Relaxed structures: Fm-3m TiN(100) on I4/mmm NbPd3(001)

8 cells of TiN(100) on 5 of NbPd3(001), with [010] along [120]; the film is strained by +2.9% and +2.9% in the plane and −0.9% along its normal. The learned potential PET-MAD placed the film on the substrate, for up to three pairs of terminations. DFT then relaxed up to 6 Å on each side of the interface, with the rest of the substrate held and the rest of the film rigid, and the same atoms of each slab alone.

The interface (48 N, 15 Nb, 45 Pd and 48 Ti atoms), relaxed in r2SCAN+rVV10:
156
Lattice="3.8963 7.7926 0 -7.7926 3.8963 0 0 0 35.84" pbc="T T F"
Pd -3.895 1.951 6.573
Pd 0.002 1.951 6.573
Pd -5.843 3.899 6.573
Pd -1.946 3.899 6.573
Pd 1.95 3.899 6.573
Pd -3.895 5.847 6.573
Pd 0.002 5.847 6.573
Pd -1.946 7.795 6.573
Pd 1.95 7.795 6.573
Pd -3.895 9.743 6.573
Pd -1.95 1.95 8.441
Nb -7.79 3.9 8.421
Nb -3.893 3.9 8.421
Nb 0.003 3.9 8.421
Pd -5.846 5.847 8.441
Pd -1.95 5.847 8.441
Pd 1.947 5.847 8.441
Nb -3.893 7.796 8.421
Nb 0.003 7.796 8.421
Pd -1.95 9.743 8.441
Pd -3.894 1.948 10.449
Pd 0.002 1.948 10.449
Pd -5.843 3.897 10.448
Pd -1.947 3.897 10.448
Pd -3.894 5.845 10.449
Pd 0.002 5.845 10.449
Pd -5.843 7.793 10.448
Pd -1.947 7.793 10.448
Pd 1.95 7.793 10.448
Pd -3.894 9.741 10.449
Nb -1.943 1.944 12.422
Pd -3.89 3.817 12.447
Pd -7.709 3.902 12.448
Pd 0.003 3.896 12.416
Nb -5.839 5.849 12.423
Nb -1.952 5.841 12.422
Nb 1.946 5.848 12.422
Pd -0.079 7.788 12.447
Pd -3.9 7.874 12.447
Nb -1.945 9.741 12.463
Pd -3.894 5.846 14.189
Pd 1.95 7.792 14.188
Pd 0.059 1.965 14.424
Pd -1.93 3.835 14.419
Pd 1.933 3.955 14.422
Pd -0.06 5.828 14.418
Pd -5.752 3.862 14.507
Pd -2.036 7.83 14.506
Pd -0.033 9.652 14.505
Pd -3.857 9.831 14.506
Pd -1.956 1.419 16.412
Pd -5.332 5.841 16.406
Pd -2.453 5.844 16.402
Pd 1.948 6.337 16.396
Nb 0.002 3.898 16.529
Nb -3.454 3.454 16.596
Nb -7.355 4.32 16.591
Nb -0.436 7.363 16.592
Nb -4.309 8.226 16.588
Pd -1.939 9.746 16.803
N 0.009 3.897 18.641
N -3.006 3.041 18.719
N -6.927 4.78 18.717
N -0.851 6.913 18.718
N -4.77 8.655 18.716
Ti -0.978 1.923 18.847
Ti -1.966 4.891 18.848
Ti 0.996 5.878 18.848
Ti -5.805 6.812 18.846
Ti -4.983 3.977 18.86
N -3.886 5.849 18.93
Ti -2.793 7.722 18.863
N 1.96 7.794 18.931
Ti 0.084 8.887 18.859
N -1.941 9.746 18.88
Ti -3.962 10.592 18.864
Ti 0.011 3.892 20.829
N -0.972 1.977 20.868
Ti -2.95 2.963 20.864
N -4.88 3.901 20.899
Ti -6.847 4.842 20.865
N -1.913 4.88 20.869
Ti -3.896 5.847 20.924
N 0.989 5.822 20.869
N -5.86 6.816 20.868
Ti -0.921 6.86 20.865
N -2.894 7.796 20.9
Ti 1.956 7.804 20.924
Ti -4.829 8.726 20.866
N 0.01 8.789 20.899
Ti -1.93 9.747 20.927
N -3.888 10.7 20.901
Ti -0.967 1.928 22.954
N -2.921 2.935 22.976
N 0.009 3.9 22.971
Ti -4.849 3.958 22.977
N -6.818 4.866 22.976
Ti -1.962 4.879 22.953
N -3.886 5.848 23.004
Ti 0.985 5.874 22.953
Ti -5.808 6.823 22.954
N -0.957 6.829 22.976
Ti -2.923 7.738 22.976
N 1.959 7.796 23.004
N -4.853 8.763 22.976
Ti 0.066 8.756 22.977
N -1.94 9.745 22.984
Ti -3.945 10.727 22.976
N -0.963 1.952 25.044
N -4.859 3.9 25.044
N -1.936 4.874 25.044
N 0.986 5.848 25.044
N -5.833 6.822 25.044
N -2.911 7.796 25.044
N 0.012 8.77 25.044
N -3.885 10.719 25.044
Ti -2.914 2.926 25.068
Ti 0.008 3.9 25.068
Ti -6.811 4.874 25.068
Ti -3.888 5.848 25.068
Ti -0.966 6.822 25.068
Ti 1.956 7.796 25.068
Ti -4.862 8.77 25.068
Ti -1.94 9.744 25.068
Ti -0.964 1.95 27.132
Ti -4.86 3.898 27.132
Ti -1.938 4.872 27.132
Ti 0.984 5.846 27.132
Ti -5.835 6.821 27.132
Ti -2.912 7.795 27.132
Ti 0.01 8.769 27.132
Ti -3.886 10.717 27.132
N -2.911 2.925 27.152
N 0.011 3.899 27.152
N -6.807 4.873 27.152
N -3.885 5.847 27.152
N -0.963 6.821 27.152
N 1.959 7.796 27.152
N -4.859 8.77 27.152
N -1.937 9.744 27.152
Ti -2.91 2.924 29.105
Ti 0.012 3.898 29.105
Ti -6.807 4.872 29.105
Ti -3.885 5.846 29.105
Ti -0.962 6.82 29.105
Ti 1.96 7.794 29.105
Ti -4.859 8.768 29.105
Ti -1.936 9.742 29.105
N -0.96 1.953 29.26
N -4.857 3.901 29.26
N -1.934 4.875 29.26
N 0.988 5.849 29.26
N -5.831 6.823 29.26
N -2.908 7.797 29.26
N 0.014 8.771 29.26
N -3.883 10.719 29.26

The strained slab of Fm-3m TiN(100) alone (48 N and 48 Ti atoms), relaxed in r2SCAN+rVV10:
96
Lattice="3.8963 7.7926 0 -7.7926 3.8963 0 0 0 24" pbc="T T F"
N -2.927 2.928 6.762
N 0.016 3.909 6.762
N -6.796 4.864 6.761
N -3.895 5.831 6.762
N -0.952 6.812 6.762
N 1.949 7.779 6.762
N -4.875 8.772 6.762
N -1.932 9.753 6.762
Ti -0.964 1.947 6.89
Ti -4.863 3.897 6.924
Ti -1.94 4.87 6.907
Ti 0.984 5.844 6.923
Ti -5.835 6.818 6.909
Ti -2.915 7.793 6.89
Ti 0.008 8.766 6.908
Ti -3.887 10.714 6.907
N -0.965 1.948 8.858
Ti -2.844 2.891 8.9
Ti -0.029 3.831 8.9
N -4.862 3.896 8.856
Ti -6.878 4.901 8.9
N -1.939 4.87 8.86
N 0.983 5.844 8.856
Ti -3.849 5.909 8.9
N -5.836 6.818 8.858
Ti -1.034 6.849 8.9
N -2.914 7.793 8.858
Ti 1.992 7.859 8.9
Ti -4.794 8.736 8.9
N 0.009 8.767 8.858
Ti -1.974 9.674 8.9
N -3.887 10.715 8.86
Ti -0.964 1.947 10.939
Ti -1.939 4.87 10.944
Ti -5.835 6.818 10.947
Ti -2.914 7.793 10.94
Ti 0.009 8.767 10.947
Ti -3.887 10.714 10.945
N -2.925 2.926 10.98
Ti -4.862 3.897 10.96
N 0.016 3.906 10.98
N -6.798 4.866 10.98
N -3.894 5.834 10.98
Ti 0.985 5.844 10.96
N -0.953 6.814 10.98
N 1.95 7.782 10.98
N -4.873 8.771 10.981
N -1.932 9.751 10.98
N -0.963 1.948 13.034
N -4.859 3.896 13.034
N -1.937 4.87 13.034
N 0.985 5.844 13.034
N -5.833 6.818 13.034
N -2.911 7.792 13.034
N 0.011 8.767 13.034
N -3.885 10.715 13.034
Ti -2.915 2.922 13.057
Ti 0.008 3.896 13.057
Ti -6.811 4.87 13.057
Ti -3.889 5.844 13.057
Ti -0.967 6.818 13.057
Ti 1.956 7.792 13.057
Ti -4.863 8.766 13.057
Ti -1.941 9.74 13.057
Ti -0.965 1.946 15.121
N -2.912 2.921 15.141
Ti -4.861 3.895 15.121
N 0.011 3.895 15.141
N -6.808 4.87 15.141
Ti -1.939 4.869 15.121
N -3.886 5.844 15.141
Ti 0.984 5.843 15.121
Ti -5.835 6.817 15.121
N -0.963 6.818 15.141
Ti -2.913 7.791 15.121
N 1.959 7.792 15.141
N -4.86 8.766 15.141
Ti 0.01 8.765 15.121
N -1.938 9.74 15.141
Ti -3.887 10.713 15.121
Ti -2.911 2.92 17.094
Ti 0.011 3.894 17.094
Ti -6.807 4.868 17.094
Ti -3.885 5.842 17.094
Ti -0.963 6.816 17.094
Ti 1.959 7.79 17.094
Ti -4.859 8.764 17.094
Ti -1.937 9.739 17.094
N -0.961 1.949 17.249
N -4.857 3.897 17.249
N -1.935 4.871 17.249
N 0.987 5.845 17.249
N -5.831 6.819 17.249
N -2.909 7.793 17.249
N 0.013 8.767 17.249
N -3.883 10.716 17.249

The interface (48 N, 15 Nb, 45 Pd and 48 Ti atoms), relaxed in r2SCAN+rVV10:
156
Lattice="3.8963 7.7926 0 -7.7926 3.8963 0 0 0 35.84" pbc="T T F"
Pd -0.002 0.004 6.524
Pd -3.898 3.9 6.524
Pd -0.002 3.9 6.524
Pd -3.898 7.797 6.524
Pd -0.002 7.797 6.524
Nb -1.948 1.952 6.583
Nb -5.844 5.848 6.583
Nb -1.948 5.848 6.583
Nb 1.949 5.848 6.583
Nb -1.948 9.745 6.583
Pd -3.895 1.949 8.499
Pd 0.002 1.949 8.499
Pd -5.843 3.897 8.498
Pd -1.947 3.897 8.498
Pd 1.949 3.897 8.498
Pd -3.895 5.846 8.499
Pd 0.002 5.846 8.499
Pd -1.947 7.793 8.498
Pd 1.949 7.793 8.498
Pd -3.895 9.742 8.499
Nb -0.004 0.002 10.538
Pd -1.948 1.95 10.501
Nb -3.9 3.898 10.538
Nb -0.004 3.898 10.538
Pd -5.844 5.846 10.501
Pd -1.948 5.846 10.501
Pd 1.948 5.846 10.501
Nb -3.9 7.795 10.538
Nb -0.004 7.795 10.538
Pd -1.948 9.742 10.501
Pd -0.003 1.95 12.514
Pd -3.899 1.951 12.492
Pd -5.845 3.898 12.514
Pd -1.938 3.899 12.504
Pd 1.945 3.898 12.492
Pd -3.896 5.834 12.503
Pd -0.005 5.857 12.505
Pd -1.961 7.791 12.505
Pd 1.942 7.792 12.511
Pd -3.897 9.737 12.511
Nb -1.973 1.939 14.498
Pd -3.864 3.861 14.542
Pd 0.039 3.923 14.54
Nb -1.956 5.841 14.514
Nb 1.955 5.823 14.497
Nb -5.853 5.869 14.494
Pd -3.939 7.761 14.543
Pd -0.028 7.84 14.54
Pd 3.886 7.781 14.543
Nb -1.928 9.746 14.494
Pd 0.018 1.95 16.376
Pd -5.837 3.874 16.371
Pd -1.881 3.902 16.426
Pd -3.895 5.785 16.434
Pd -0.01 5.91 16.406
Pd -2.007 7.788 16.417
Pd 1.93 7.808 16.402
Pd -3.917 9.72 16.399
Pd -3.895 1.958 16.579
Pd 1.939 3.899 16.579
N -3.899 2.028 18.801
N -0.969 2.993 18.805
Ti -3.091 3.986 18.809
N 1.945 3.977 18.801
Ti -0.024 4.776 18.813
N -4.885 4.939 18.806
N -1.933 5.919 18.849
N 0.994 6.909 18.803
Ti -3.886 7.072 18.791
Ti -0.794 7.848 18.797
N -2.94 8.872 18.803
N 0.003 0.08 18.898
Ti -1.837 1.129 18.866
Ti -6.744 5.816 18.868
Ti 2.852 6.044 18.874
Ti -2.064 10.725 18.875
N -2.932 3.98 20.848
N -3.892 6.907 20.84
N -0.968 7.871 20.843
Ti -0.009 0.095 20.946
N -1.94 1.063 20.863
Ti -3.889 2.011 20.907
N 0.985 2.021 20.864
N -5.854 2.993 20.869
Ti -1.009 3.052 20.916
Ti 1.966 3.963 20.906
N 0 4.944 20.851
Ti -4.8 5.003 20.912
Ti -1.964 5.949 20.86
N 2.912 5.935 20.868
Ti 0.912 6.886 20.915
Ti -2.892 8.765 20.909
N 0.002 0.078 23.017
Ti -1.906 1.082 22.963
N -3.899 2.031 22.982
Ti 0.993 1.991 22.964
Ti -5.884 2.98 22.965
N -0.975 3.009 22.995
Ti -2.968 3.954 22.961
N 1.945 3.98 22.983
N -4.867 4.948 22.992
Ti 0.019 4.894 22.964
N -1.942 5.919 22.991
Ti 2.904 5.964 22.964
Ti -3.916 6.95 22.96
N 0.971 6.893 22.994
Ti -0.923 7.895 22.961
N -2.92 8.848 22.991
N -1.945 1.054 25.047
N 0.977 2.028 25.047
N -5.841 3.002 25.047
N -2.919 3.977 25.047
N 0.003 4.951 25.047
N 2.925 5.925 25.047
N -3.893 6.899 25.047
N -0.971 7.873 25.047
Ti -0.001 0.08 25.07
Ti -3.897 2.028 25.07
Ti -0.975 3.002 25.07
Ti 1.948 3.976 25.07
Ti -4.871 4.95 25.07
Ti -1.949 5.924 25.07
Ti 0.974 6.898 25.07
Ti -2.923 8.847 25.07
Ti -1.947 1.053 27.134
Ti 0.976 2.027 27.134
Ti -5.843 3.001 27.134
Ti -2.921 3.975 27.134
Ti 0.001 4.949 27.134
Ti 2.924 5.923 27.134
Ti -3.895 6.897 27.134
Ti -0.973 7.871 27.134
N 0.003 0.079 27.154
N -3.894 2.028 27.154
N -0.971 3.002 27.154
N 1.951 3.976 27.154
N -4.868 4.95 27.154
N -1.946 5.924 27.154
N 0.977 6.898 27.154
N -2.92 8.846 27.154
Ti 0.003 0.078 29.107
Ti -3.893 2.026 29.107
Ti -0.971 3 29.107
Ti 1.951 3.974 29.107
Ti -4.867 4.949 29.107
Ti -1.945 5.923 29.107
Ti 0.977 6.897 29.107
Ti -2.919 8.845 29.107
N -1.943 1.055 29.262
N 0.979 2.029 29.262
N -5.839 3.003 29.262
N -2.917 3.977 29.262
N 0.005 4.951 29.262
N 2.928 5.925 29.262
N -3.891 6.899 29.262
N -0.969 7.874 29.262
